Relaxed structures from a DFT study of interstitial O in Al7BN8 (Cm)

They can include metastable forms and reference structures, such as a clean host or a free molecule. Learned potentials proposed many of the starting structures, and made any amorphous part.

A periodic cell (Al42B6N48O, charge -2), relaxed in r2SCAN:
97
Lattice="9.7657 0 0.0055 4.8829 -9.1373 0.0027 -0.0177 0 -10.5579" pbc="T T T"
Al 9.905 -3.045 -10.55
Al 9.867 -9.134 -10.528
Al 4.985 -6.094 -10.533
Al 9.749 -6.075 -10.542
N 12.872 -6.066 -10.52
Al 4.752 -3.046 -10.471
N 8.012 -3.045 -10.528
N 3.104 -0.026 -10.524
Al 9.748 -0.015 -10.541
N 5.505 -4.58 -9.651
N 5.504 -1.511 -9.652
Al 7.346 -7.657 -9.632
N 5.461 -7.645 -9.632
N 10.343 -7.582 -9.63
Al 12.229 -7.572 -9.63
N 10.385 -4.581 -9.63
Al 2.54 -4.518 -9.587
Al 7.356 -4.537 -9.636
Al 2.54 -1.577 -9.588
Al 7.355 -1.555 -9.636
N 10.385 -1.508 -9.63
O 3.629 -3.045 -8.73
Al 4.805 -4.523 -7.898
Al 4.804 -1.57 -7.9
N 7.864 -7.658 -7.795
Al 9.773 -7.654 -7.848
Al 4.89 -7.574 -7.85
N 12.748 -7.573 -7.792
Al 9.848 -4.574 -7.849
N 7.916 -4.427 -7.791
N 7.914 -1.666 -7.791
Al 9.846 -1.515 -7.85
N 2.904 -4.939 -7.685
N 2.903 -1.155 -7.683
Al 2.541 -3.046 -7.107
N 5.618 -9.077 -6.989
B 7.267 -9.062 -6.971
B 12.15 -6.17 -6.969
N 10.503 -6.15 -6.987
N 5.48 -6.047 -7.002
Al 7.323 -6.042 -6.981
N 5.706 -3.046 -7.008
B 7.308 -3.047 -7.016
N 10.436 -3.044 -7.014
Al 7.322 -0.051 -6.98
N 5.479 -0.044 -7.002
N 7.816 -9.082 -5.353
N 7.853 -3.047 -5.374
Al 4.948 -9.118 -5.253
Al 4.829 -6.084 -5.283
Al 9.832 -6.11 -5.251
N 12.699 -6.149 -5.35
N 3.113 -3.045 -5.317
Al 4.991 -3.046 -5.274
Al 9.75 -3.045 -5.304
Al 4.83 -0.007 -5.282
N 7.958 -6.08 -5.239
N 7.957 -0.012 -5.237
Al 2.463 -4.55 -4.427
N 5.463 -4.588 -4.35
Al 7.339 -4.588 -4.356
N 10.343 -4.552 -4.379
Al 2.462 -1.542 -4.427
N 5.463 -1.504 -4.35
Al 7.339 -1.505 -4.356
N 10.342 -1.538 -4.379
Al 12.211 -7.664 -4.334
N 5.447 -7.579 -4.34
Al 7.328 -7.566 -4.338
N 10.33 -7.649 -4.338
Al 4.921 -7.625 -2.564
Al 9.804 -7.604 -2.562
Al 9.801 -4.581 -2.599
N 3.003 -4.467 -2.6
Al 4.917 -4.545 -2.57
N 3.001 -1.626 -2.6
Al 4.915 -1.546 -2.57
Al 9.801 -1.509 -2.599
N 12.77 -7.747 -2.494
N 7.888 -7.484 -2.497
N 7.886 -4.695 -2.514
N 7.886 -1.398 -2.513
B 2.408 -3.048 -1.801
N 10.52 -3.044 -1.795
N 10.561 -9.134 -1.732
B 12.2 -9.135 -1.702
N 5.68 -6.094 -1.736
B 7.319 -6.096 -1.706
N 10.401 -6.083 -1.717
Al 12.246 -6.068 -1.693
N 5.5 -3.045 -1.677
Al 7.343 -3.046 -1.674
N 0.636 -0.008 -1.72
Al 2.48 -0.025 -1.698
N 2.884 -3.048 -0.361
N 12.747 -9.131 -0.115
N 7.865 -6.099 -0.118

A periodic cell (Al42B6N48O), relaxed in r2SCAN:
97
Lattice="9.7657 0 0.0055 4.8829 -9.1373 0.0027 -0.0177 0 -10.5579" pbc="T T T"
N 8.049 -9.1 -10.52
N 12.928 -6.054 -10.545
Al 5.032 -6.044 -10.528
Al 7.41 -7.569 -9.695
N 10.42 -7.549 -9.688
Al 12.285 -7.549 -9.676
Al 2.521 -4.562 -9.662
Al 7.389 -4.479 -9.663
Al 2.479 -1.477 -9.663
N 5.619 -1.507 -9.71
Al 7.482 -1.51 -9.675
N 10.347 -1.478 -9.688
N 5.534 -7.597 -9.595
N 10.402 -4.564 -9.648
N 5.503 -4.488 -9.639
O 8.142 -7.15 -8.089
N 3.366 -1.955 -8.052
Al 9.919 -7.519 -7.922
Al 4.974 -4.531 -7.864
Al 9.855 -4.495 -7.877
Al 5.151 -1.549 -7.933
Al 4.915 -7.52 -7.832
N 12.78 -7.47 -7.81
N 3.062 -4.784 -7.799
N 7.954 -4.319 -7.812
N 7.965 -1.581 -7.802
Al 9.999 -1.431 -7.845
N 2.392 -0.864 -7.791
N 10.366 -9.089 -7.052
Al 12.263 -9.106 -6.984
B 12.238 -6.079 -7.02
N 5.582 -6.033 -6.998
N 10.61 -6.035 -7.021
Al 7.409 -5.915 -7.011
Al 2.533 -3.188 -6.983
N 5.793 -3.033 -7.007
B 7.398 -2.997 -7.011
N 10.468 -3.011 -6.991
N 5.508 -8.963 -6.825
B 2.105 -0.148 -6.628
N 12.758 -6.076 -5.394
N 7.893 -3.001 -5.391
N 7.787 -9.112 -5.335
Al 9.725 -9.109 -5.319
Al 4.891 -6.054 -5.277
N 8.016 -6.065 -5.29
Al 9.896 -6.051 -5.278
N 3.138 -3.023 -5.257
Al 5.021 -3.011 -5.28
Al 9.778 -2.998 -5.283
N 12.804 -9.099 -5.222
Al 4.872 -9.068 -5.121
N 10.336 -7.609 -4.381
Al 12.216 -7.6 -4.354
N 5.513 -4.552 -4.372
Al 7.393 -4.556 -4.382
Al 2.508 -4.524 -4.368
N 10.393 -4.511 -4.376
N 5.469 -1.457 -4.383
Al 7.349 -1.47 -4.357
N 5.477 -7.526 -4.309
Al 7.349 -7.522 -4.34
Al 2.474 -1.56 -4.326
N 10.363 -1.502 -4.336
Al 9.84 -7.564 -2.589
Al 4.97 -4.52 -2.593
Al 9.851 -4.541 -2.6
Al 4.962 -1.496 -2.594
Al 9.845 -1.478 -2.553
N 12.804 -7.703 -2.524
Al 4.956 -7.568 -2.544
N 7.93 -7.445 -2.521
N 7.935 -4.656 -2.55
N 3.057 -4.423 -2.545
N 3.049 -1.616 -2.52
N 7.929 -1.357 -2.525
N 10.605 -9.096 -1.761
N 10.606 -3.02 -1.755
N 5.57 -9.089 -1.716
Al 7.411 -9.1 -1.698
B 12.241 -9.094 -1.73
N 10.445 -6.05 -1.74
Al 12.285 -6.052 -1.706
N 5.724 -6.039 -1.728
B 7.359 -6.035 -1.724
B 2.48 -3.027 -1.721
N 5.557 -3.008 -1.742
Al 7.394 -3.011 -1.718
N 7.886 -6.031 -0.172
N 2.996 -3.02 -0.192
N 12.802 -9.081 -0.147
Al 4.922 -9.089 0.001
Al 9.953 -9.111 0.006
Al 9.791 -6.049 -0.023
Al 4.905 -2.986 -0.018
N 8.06 -3.025 -0.013
Al 9.922 -3.027 -0.002

A periodic cell (Al42B6N48O, charge +2), relaxed in r2SCAN:
97
Lattice="9.7657 0 0.0055 4.8829 -9.1373 0.0027 -0.0177 0 -10.5579" pbc="T T T"
N 8.042 -9.089 -10.548
Al 5.039 -6.06 -10.54
N 12.933 -6.072 -10.546
Al 2.487 -1.516 -9.877
Al 7.417 -7.554 -9.711
N 10.419 -7.555 -9.681
Al 12.288 -7.558 -9.677
Al 2.502 -4.6 -9.675
Al 7.389 -4.486 -9.671
N 5.538 -1.518 -9.705
Al 7.423 -1.505 -9.735
N 5.546 -7.611 -9.601
N 10.387 -4.568 -9.637
N 5.508 -4.505 -9.639
N 10.389 -1.474 -9.631
O 8.14 -7.116 -8.092
N 3.077 -1.81 -8.059
Al 4.952 -7.554 -7.851
Al 9.908 -7.495 -7.924
Al 4.959 -4.571 -7.878
Al 9.837 -4.514 -7.873
Al 5.344 -1.524 -7.916
Al 9.777 -1.522 -7.871
N 12.808 -7.472 -7.806
N 3.053 -4.75 -7.816
N 7.929 -4.3 -7.803
N 7.842 -1.563 -7.823
N 2.842 -0.575 -7.731
N 10.34 -9.068 -7.028
Al 12.242 -9.052 -6.968
N 5.578 -6.068 -7.001
B 12.242 -6.07 -7
N 10.621 -6.029 -7.015
Al 7.401 -5.906 -7.002
N 5.709 -3.054 -7
B 7.364 -3.033 -6.986
N 10.429 -2.994 -6.996
N 5.639 -9.115 -6.889
Al 2.476 -3.237 -6.934
B 2.189 -0.11 -6.512
N 12.759 -6.062 -5.406
N 7.866 -2.998 -5.417
N 7.806 -9.088 -5.258
Al 9.749 -9.095 -5.268
Al 4.888 -6.055 -5.281
N 8.02 -6.057 -5.291
Al 9.899 -6.05 -5.267
N 3.123 -3.008 -5.255
Al 5.002 -3.016 -5.252
Al 9.759 -3.008 -5.264
N 12.837 -9.098 -5.243
Al 4.906 -9.097 -5.13
N 10.364 -7.599 -4.374
Al 12.24 -7.593 -4.351
N 5.506 -4.559 -4.373
Al 7.386 -4.556 -4.378
Al 2.501 -4.527 -4.356
N 10.39 -4.506 -4.373
N 5.474 -1.46 -4.38
Al 7.352 -1.465 -4.36
N 5.477 -7.542 -4.336
Al 7.347 -7.478 -4.308
Al 2.465 -1.577 -4.278
N 10.362 -1.518 -4.331
Al 4.955 -7.58 -2.553
Al 9.854 -7.559 -2.586
N 7.937 -4.652 -2.554
Al 4.976 -4.529 -2.591
Al 9.85 -4.545 -2.591
Al 4.97 -1.499 -2.585
N 12.811 -7.712 -2.528
N 7.94 -7.429 -2.52
N 3.057 -4.421 -2.546
N 3.056 -1.62 -2.501
Al 9.838 -1.483 -2.548
N 7.927 -1.357 -2.534
N 10.611 -9.098 -1.762
N 5.57 -9.099 -1.712
Al 7.41 -9.076 -1.727
B 12.241 -9.097 -1.748
N 5.727 -6.051 -1.74
N 10.454 -6.05 -1.735
Al 12.291 -6.062 -1.709
B 7.364 -6.035 -1.73
B 2.481 -3.058 -1.742
N 5.567 -3.014 -1.743
Al 7.402 -3.016 -1.731
N 10.609 -3.02 -1.743
N 7.888 -6.023 -0.179
N 3.009 -3.072 -0.199
N 12.797 -9.095 -0.145
Al 4.923 -9.091 0.002
Al 9.938 -9.094 -0.013
Al 9.788 -6.051 -0.03
Al 4.911 -3.033 -0.036
N 8.056 -3.012 -0.008
Al 9.916 -3.034 0.005

A periodic cell (Al42B6N48O, charge +2, atomic moments summing to 1.5 μB), relaxed in r2SCAN:
97
Lattice="9.7657 0 0.0055 4.8829 -9.1373 0.0027 -0.0177 0 -10.5579" pbc="T T T"
Al 4.899 -9.088 -10.551
N 8.033 -9.093 -10.524
Al 5.032 -6.052 -10.538
Al 9.899 -3.029 -10.547
Al 2.472 -1.527 -9.861
N 10.41 -7.552 -9.684
Al 12.279 -7.556 -9.678
Al 7.407 -7.538 -9.725
Al 2.507 -4.598 -9.675
Al 7.394 -4.48 -9.668
N 5.548 -1.518 -9.707
Al 7.422 -1.502 -9.714
N 5.539 -7.605 -9.6
N 10.394 -4.564 -9.639
N 5.514 -4.502 -9.639
N 10.396 -1.465 -9.615
O 8.121 -7.171 -8.083
N 3.26 -1.815 -8.046
Al 4.93 -7.545 -7.852
Al 9.913 -7.509 -7.922
Al 4.977 -4.569 -7.873
Al 9.843 -4.509 -7.875
Al 5.25 -1.555 -7.917
Al 9.78 -1.51 -7.859
N 12.794 -7.469 -7.807
N 3.065 -4.75 -7.821
N 7.942 -4.316 -7.804
N 7.873 -1.571 -7.821
N 2.889 -0.615 -7.696
N 10.352 -9.085 -7.04
Al 12.238 -9.073 -6.976
N 5.58 -6.072 -6.998
B 12.237 -6.078 -7.003
N 10.615 -6.03 -7.017
Al 7.405 -5.92 -7.005
N 5.746 -3.061 -7
B 7.364 -3.037 -6.984
N 10.445 -2.985 -6.998
N 5.596 -9.087 -6.876
Al 2.479 -3.244 -6.948
B 2.129 -0.062 -6.549
N 12.756 -6.064 -5.409
N 7.875 -3.002 -5.409
N 7.787 -9.091 -5.303
Al 9.75 -9.097 -5.288
Al 4.887 -6.057 -5.278
N 8.018 -6.06 -5.289
Al 9.898 -6.049 -5.268
N 3.129 -3.006 -5.271
Al 5.014 -3.018 -5.261
Al 9.763 -3.004 -5.265
N 12.824 -9.098 -5.241
Al 4.888 -9.089 -5.124
N 10.352 -7.602 -4.378
Al 12.231 -7.597 -4.354
N 5.505 -4.56 -4.373
Al 7.387 -4.556 -4.377
Al 2.504 -4.525 -4.363
N 10.392 -4.505 -4.373
N 5.466 -1.459 -4.383
Al 7.348 -1.464 -4.362
N 5.477 -7.54 -4.328
Al 7.345 -7.481 -4.309
Al 2.463 -1.572 -4.295
N 10.361 -1.512 -4.331
Al 9.851 -7.56 -2.588
N 7.936 -4.653 -2.551
Al 4.975 -4.527 -2.592
Al 9.85 -4.541 -2.592
Al 4.969 -1.498 -2.589
N 12.807 -7.709 -2.528
Al 4.953 -7.577 -2.549
N 7.937 -7.436 -2.515
N 3.056 -4.414 -2.547
N 3.052 -1.617 -2.507
Al 9.836 -1.48 -2.548
N 7.925 -1.355 -2.533
N 10.606 -9.097 -1.761
N 5.567 -9.098 -1.706
Al 7.407 -9.081 -1.72
B 12.239 -9.097 -1.746
Al 12.287 -6.06 -1.713
N 5.725 -6.048 -1.735
B 7.361 -6.028 -1.73
N 10.451 -6.049 -1.739
B 2.477 -3.052 -1.746
N 5.567 -3.013 -1.746
Al 7.403 -3.011 -1.728
N 10.61 -3.015 -1.738
N 7.89 -6.018 -0.179
N 3.015 -3.066 -0.191
N 12.793 -9.092 -0.142
Al 9.94 -9.099 -0.009
N 12.946 -6.071 0.007
Al 9.791 -6.047 -0.031
Al 4.92 -3.028 -0.038
N 8.059 -3.005 -0.005

A periodic cell (Al42B6N48O, charge +4), relaxed in r2SCAN:
97
Lattice="9.7657 0 0.0055 4.8829 -9.1373 0.0027 -0.0177 0 -10.5579" pbc="T T T"
Al 9.877 -3.098 -10.541
N 3.121 -0.059 -10.539
Al 7.24 -7.634 -10.079
Al 12.31 -7.72 -9.864
N 5.467 -7.682 -9.654
N 10.408 -7.617 -9.662
Al 12.225 -4.674 -9.66
Al 7.339 -4.548 -9.676
Al 2.485 -1.609 -9.743
N 5.494 -1.588 -9.683
Al 7.362 -1.608 -9.702
N 5.454 -4.584 -9.635
N 10.359 -4.638 -9.624
N 10.386 -1.538 -9.611
O 3.19 -1.872 -8.063
N 12.706 -7.908 -8.022
N 7.983 -7.388 -8.019
Al 4.799 -7.66 -7.919
Al 10.768 -7.579 -7.872
Al 4.914 -4.616 -7.876
Al 9.809 -4.557 -7.876
Al 5.006 -1.619 -7.929
Al 9.789 -1.622 -7.878
N 7.909 -4.421 -7.828
N 7.892 -1.781 -7.817
N 3.008 -4.768 -7.744
N 7.977 -8.452 -7.581
N 5.474 -6.184 -7.027
Al 2.485 -3.121 -6.992
N 5.691 -3.11 -7.022
B 7.328 -3.077 -7.017
N 10.43 -3.061 -6.989
Al 7.377 -0.236 -6.976
N 5.46 -0.046 -7.027
N 10.638 -6.001 -6.937
Al 7.233 -5.785 -6.869
N 0.768 -0.043 -6.918
B 12.12 -5.709 -6.744
B 6.982 -9.136 -6.458
N 12.711 -6.06 -5.392
N 7.839 -3.084 -5.415
Al 4.839 -6.116 -5.264
N 7.964 -6.134 -5.27
N 3.108 -3.053 -5.28
Al 4.991 -3.081 -5.265
Al 9.733 -3.077 -5.271
N 2.892 -0.032 -5.294
Al 4.879 -0.034 -5.272
N 7.932 -0.035 -5.26
Al 9.841 -6.108 -5.219
Al 9.754 -0.038 -5.119
N 10.32 -7.666 -4.376
Al 12.193 -7.666 -4.364
N 5.439 -7.611 -4.351
N 5.482 -4.63 -4.38
N 10.351 -4.564 -4.351
N 5.45 -1.53 -4.378
Al 7.327 -1.548 -4.358
Al 7.302 -7.544 -4.262
Al 7.357 -4.599 -4.337
Al 2.461 -4.523 -4.319
Al 2.442 -1.669 -4.274
N 10.349 -1.584 -4.342
N 12.78 -7.78 -2.553
Al 4.918 -7.659 -2.559
Al 9.834 -7.642 -2.571
Al 4.939 -4.593 -2.593
Al 9.821 -4.616 -2.569
Al 4.953 -1.583 -2.583
Al 9.809 -1.567 -2.557
N 7.901 -1.451 -2.557
N 7.912 -7.529 -2.497
N 7.903 -4.742 -2.535
N 3.026 -4.478 -2.527
N 3.04 -1.718 -2.508
B 7.325 -6.08 -1.763
B 7.329 -0.08 -1.774
N 5.691 -0.045 -1.759
N 5.698 -6.122 -1.747
N 10.413 -6.126 -1.721
Al 12.246 -6.128 -1.736
B 2.444 -3.127 -1.716
N 5.54 -3.094 -1.735
Al 7.372 -3.086 -1.719
N 10.579 -3.09 -1.731
Al 2.504 -0.087 -1.748
N 0.667 -0.042 -1.733
N 7.873 -6.065 -0.181
N 2.974 -3.135 -0.161
N 7.886 -0.112 -0.239
Al 4.982 -6.099 -0.01
Al 9.778 -6.121 -0.006
N 12.902 -6.14 -0.005
Al 4.876 -3.094 -0.033
N 8.029 -3.092 -0.002
Al 9.765 -0.084 -0.03
Al 5.028 -0.037 0.004

A periodic cell (Al42B6N48O, charge -1, atomic moments summing to 0.8 μB), relaxed in r2SCAN:
97
Lattice="9.7657 0 0.0055 4.8829 -9.1373 0.0027 -0.0177 0 -10.5579" pbc="T T T"
Al 5.052 -6.066 -10.551
Al 4.906 -9.096 -10.539
N 8.028 -9.08 -10.517
Al 9.909 -9.112 -10.522
Al 9.672 -6.085 -10.47
N 12.932 -6.061 -10.512
N 8.015 -3.063 -10.488
Al 4.896 -3.032 -10.532
Al 9.897 -3.019 -10.517
Al 7.422 -4.648 -9.654
N 5.544 -7.599 -9.621
N 10.433 -7.597 -9.641
Al 12.281 -7.559 -9.628
Al 7.453 -7.514 -9.631
Al 2.5 -4.579 -9.625
N 5.541 -4.53 -9.611
N 10.395 -4.546 -9.626
N 5.492 -1.527 -9.619
Al 7.377 -1.538 -9.622
N 10.376 -1.467 -9.619
Al 2.496 -1.447 -9.635
N 8.432 -6.028 -8.627
Al 4.99 -7.585 -7.85
Al 9.772 -7.526 -7.887
Al 9.751 -4.631 -7.865
N 12.844 -7.443 -7.777
N 3.068 -4.672 -7.783
Al 4.982 -4.524 -7.841
N 7.902 -1.542 -7.772
Al 9.814 -1.532 -7.842
N 3.008 -1.425 -7.78
Al 4.929 -1.444 -7.841
N 7.899 -7.947 -7.681
O 7.835 -4.064 -7.645
N 10.413 -9.064 -6.989
Al 12.25 -9.051 -6.962
N 5.594 -6.051 -7.005
Al 7.429 -6.131 -7.045
N 10.657 -6.067 -6.977
B 12.244 -6.063 -6.978
Al 2.466 -3.064 -6.973
N 10.379 -3.076 -6.997
N 5.68 -2.953 -6.986
B 2.408 -0.08 -6.963
N 0.793 -0.021 -6.99
B 7.31 -2.859 -6.939
N 12.78 -6.058 -5.364
N 7.856 -2.947 -5.367
N 2.974 -0.015 -5.369
Al 9.761 -9.097 -5.272
Al 4.904 -6.056 -5.285
N 8.043 -6.04 -5.311
Al 9.758 -3.017 -5.262
Al 4.993 -9.118 -5.241
N 12.887 -9.094 -5.225
Al 9.926 -6.06 -5.249
N 3.113 -3.021 -5.241
Al 4.988 -2.992 -5.245
N 5.507 -7.561 -4.376
Al 7.389 -7.559 -4.413
N 5.499 -4.547 -4.374
Al 7.38 -4.54 -4.414
N 10.387 -7.603 -4.337
Al 12.266 -7.604 -4.341
Al 2.499 -4.512 -4.347
N 10.387 -4.514 -4.337
Al 2.488 -1.538 -4.333
N 5.487 -1.455 -4.331
N 10.374 -1.521 -4.332
Al 7.368 -1.437 -4.322
Al 4.957 -7.597 -2.593
Al 9.844 -7.563 -2.557
N 7.926 -7.48 -2.598
N 7.924 -4.634 -2.6
Al 9.838 -4.56 -2.558
Al 4.956 -4.522 -2.591
Al 4.96 -1.505 -2.553
Al 9.846 -1.483 -2.552
N 12.809 -7.713 -2.501
N 3.042 -4.411 -2.507
N 3.043 -1.625 -2.494
N 7.93 -1.368 -2.483
N 5.679 -6.06 -1.794
B 7.335 -6.066 -1.823
N 5.559 -9.097 -1.711
Al 7.402 -9.085 -1.694
N 10.604 -9.111 -1.723
B 12.239 -9.114 -1.693
N 10.425 -6.06 -1.668
Al 12.268 -6.063 -1.664
B 2.468 -3.017 -1.7
N 5.556 -3.025 -1.7
Al 7.401 -3.042 -1.682
N 10.597 -3.015 -1.716
N 7.813 -6.074 -0.389
N 12.788 -9.122 -0.102
N 3.007 -3.017 -0.104

A periodic cell (Al42B6N48O, charge +1, atomic moments summing to 0.7 μB), relaxed in r2SCAN:
97
Lattice="9.7657 0 0.0055 4.8829 -9.1373 0.0027 -0.0177 0 -10.5579" pbc="T T T"
Al 4.909 -9.095 -10.546
Al 5.041 -6.056 -10.531
N 12.933 -6.065 -10.543
Al 9.917 -3.017 -10.541
Al 7.423 -7.575 -9.702
N 10.421 -7.552 -9.685
Al 12.288 -7.555 -9.672
Al 2.515 -4.579 -9.668
Al 7.398 -4.482 -9.667
Al 2.515 -1.48 -9.745
N 5.567 -1.514 -9.706
Al 7.428 -1.506 -9.696
N 5.547 -7.609 -9.595
N 10.398 -4.563 -9.638
N 5.513 -4.498 -9.64
N 10.396 -1.465 -9.616
O 8.147 -7.121 -8.092
N 3.255 -1.861 -8.024
Al 9.917 -7.51 -7.923
Al 4.974 -4.562 -7.871
Al 9.851 -4.503 -7.87
Al 5.143 -1.554 -7.929
Al 9.8 -1.501 -7.851
N 2.729 -0.558 -7.855
Al 4.931 -7.555 -7.843
N 12.793 -7.475 -7.801
N 3.063 -4.753 -7.807
N 7.944 -4.306 -7.804
N 7.891 -1.58 -7.808
N 10.346 -9.091 -7.05
Al 12.231 -9.088 -6.977
N 5.582 -6.069 -6.998
B 12.24 -6.072 -7.006
N 10.619 -6.031 -7.016
Al 7.407 -5.906 -7.007
Al 2.507 -3.198 -6.956
N 5.746 -3.045 -7.008
B 7.363 -3.014 -6.999
N 10.45 -2.987 -6.989
N 5.568 -9.08 -6.861
B 2.139 -0.104 -6.605
N 12.758 -6.071 -5.399
N 7.877 -3.002 -5.401
N 7.787 -9.108 -5.331
Al 9.736 -9.106 -5.304
Al 4.887 -6.059 -5.277
N 8.018 -6.063 -5.29
Al 9.898 -6.052 -5.271
N 3.13 -3.022 -5.251
Al 5.013 -3.02 -5.266
Al 9.765 -3.006 -5.266
N 12.816 -9.102 -5.235
Al 4.885 -9.092 -5.126
N 10.346 -7.609 -4.381
Al 12.227 -7.601 -4.353
N 5.51 -4.562 -4.37
Al 7.389 -4.559 -4.376
Al 2.504 -4.527 -4.359
N 10.389 -4.511 -4.368
N 5.467 -1.461 -4.384
Al 7.346 -1.469 -4.36
N 5.476 -7.543 -4.326
Al 7.347 -7.506 -4.332
Al 2.467 -1.572 -4.308
N 10.36 -1.513 -4.328
Al 9.846 -7.564 -2.59
Al 4.972 -4.528 -2.589
Al 9.85 -4.542 -2.588
Al 4.966 -1.499 -2.591
N 12.808 -7.709 -2.526
Al 4.955 -7.578 -2.549
N 7.933 -7.442 -2.53
N 7.936 -4.654 -2.548
N 3.056 -4.421 -2.54
N 3.053 -1.62 -2.52
Al 9.84 -1.482 -2.547
N 7.928 -1.357 -2.53
N 10.615 -9.098 -1.766
N 5.569 -9.097 -1.708
Al 7.411 -9.094 -1.722
B 12.242 -9.099 -1.741
N 5.725 -6.05 -1.733
N 10.449 -6.053 -1.736
Al 12.289 -6.059 -1.705
B 7.362 -6.038 -1.728
B 2.481 -3.038 -1.729
N 5.566 -3.014 -1.743
Al 7.404 -3.012 -1.719
N 10.609 -3.017 -1.74
N 7.887 -6.03 -0.177
N 3.003 -3.037 -0.188
N 12.802 -9.092 -0.138
N 8.076 -9.091 -0.005
Al 9.952 -9.102 -0.012
Al 9.789 -6.049 -0.023
Al 4.909 -3.013 -0.03
N 8.067 -3.007 -0.002

A periodic cell (Al42B6N48O, charge +3, atomic moments summing to 0.7 μB), relaxed in r2SCAN:
97
Lattice="9.7657 0 0.0055 4.8829 -9.1373 0.0027 -0.0177 0 -10.5579" pbc="T T T"
Al 5.008 -0.033 -10.551
Al 9.879 -3.091 -10.538
N 3.121 -0.052 -10.537
Al 7.288 -7.618 -9.982
Al 12.31 -7.712 -9.853
N 5.471 -7.678 -9.655
N 10.414 -7.613 -9.674
Al 12.23 -4.671 -9.657
Al 7.343 -4.55 -9.674
Al 2.497 -1.603 -9.735
N 5.504 -1.584 -9.682
Al 7.372 -1.602 -9.695
N 5.457 -4.579 -9.633
N 10.361 -4.634 -9.623
N 10.395 -1.534 -9.606
N 7.859 -7.364 -8.073
O 3.206 -1.917 -8.074
N 12.703 -7.905 -8.015
Al 4.803 -7.668 -7.912
Al 10.737 -7.592 -7.88
Al 4.923 -4.62 -7.868
Al 9.803 -4.558 -7.874
Al 5.006 -1.616 -7.926
Al 9.799 -1.608 -7.865
N 7.903 -4.428 -7.819
N 7.901 -1.783 -7.816
N 3.009 -4.777 -7.743
N 7.826 -8.479 -7.637
N 5.471 -6.183 -7.024
Al 2.488 -3.131 -6.988
N 5.694 -3.108 -7.022
B 7.332 -3.09 -7.018
N 10.431 -3.064 -6.989
Al 7.374 -0.239 -6.971
N 5.47 -0.052 -7.026
N 10.634 -6.008 -6.94
Al 7.265 -5.867 -6.914
N 0.759 -0.045 -6.902
B 12.12 -5.722 -6.749
B 7.024 -9.084 -6.484
N 12.712 -6.063 -5.391
N 7.842 -3.085 -5.413
Al 4.847 -6.117 -5.27
N 7.963 -6.139 -5.274
N 3.109 -3.052 -5.276
Al 4.993 -3.077 -5.266
Al 9.734 -3.078 -5.269
N 2.894 -0.048 -5.271
Al 4.862 -0.033 -5.281
N 7.939 -0.037 -5.254
Al 9.836 -6.114 -5.222
Al 9.766 -0.043 -5.127
N 10.325 -7.668 -4.376
Al 12.197 -7.67 -4.365
N 5.477 -4.627 -4.38
Al 7.353 -4.61 -4.353
N 10.351 -4.569 -4.353
N 5.45 -1.527 -4.373
Al 7.327 -1.547 -4.36
N 5.44 -7.611 -4.348
Al 7.309 -7.558 -4.271
Al 2.462 -4.523 -4.322
Al 2.438 -1.65 -4.281
N 10.34 -1.592 -4.334
N 12.782 -7.774 -2.551
Al 4.923 -7.657 -2.558
Al 9.833 -7.642 -2.573
Al 4.945 -4.59 -2.593
Al 9.821 -4.614 -2.572
Al 4.947 -1.578 -2.581
Al 9.81 -1.565 -2.554
N 7.9 -1.448 -2.555
N 7.915 -7.524 -2.502
N 7.906 -4.733 -2.546
N 3.031 -4.477 -2.531
N 3.033 -1.716 -2.503
B 7.332 -6.077 -1.756
B 7.334 -0.08 -1.769
N 5.694 -0.042 -1.756
N 5.698 -6.118 -1.749
N 10.416 -6.124 -1.724
Al 12.251 -6.123 -1.733
B 2.45 -3.116 -1.717
N 5.541 -3.089 -1.732
Al 7.374 -3.086 -1.72
N 10.579 -3.089 -1.727
Al 2.504 -0.071 -1.738
N 0.667 -0.041 -1.732
N 7.869 -6.062 -0.199
N 2.976 -3.132 -0.163
N 7.891 -0.104 -0.235
Al 4.995 -6.104 -0.007
Al 9.775 -6.118 -0.009
N 12.909 -6.135 -0.005
Al 4.878 -3.089 -0.029
N 8.03 -3.089 0
Al 9.775 -0.073 -0.023
